Relaxed crystal structures

Mn4BiSb3 (Pmm2), relaxed in r2SCAN:
{"group": "Pmm2", "cell": {"a": 4.194, "b": 5.885, "c": 7.228}, "sites": [["Mn", "2g", 0, 0.2533, 0], ["Mn", "2h", 0.5, 0.2544, 0.4864], ["Bi", "1a", 0, 0, 0.6602], ["Sb", "1b", 0, 0.5, 0.329], ["Sb", "1c", 0.5, 0, 0.1587], ["Sb", "1d", 0.5, 0.5, 0.8254]]}

Mn4Co8Sb3As (Pm-3m), relaxed in r2SCAN:
{"group": "Pm-3m", "cell": {"a": 5.916}, "sites": [["As", "1a", 0, 0, 0], ["Sb", "3c", 0, 0.5, 0.5], ["Mn", "1b", 0.5, 0.5, 0.5], ["Mn", "3d", 0.5, 0, 0], ["Co", "8g", 0.2433, 0.2433, 0.2433]]}
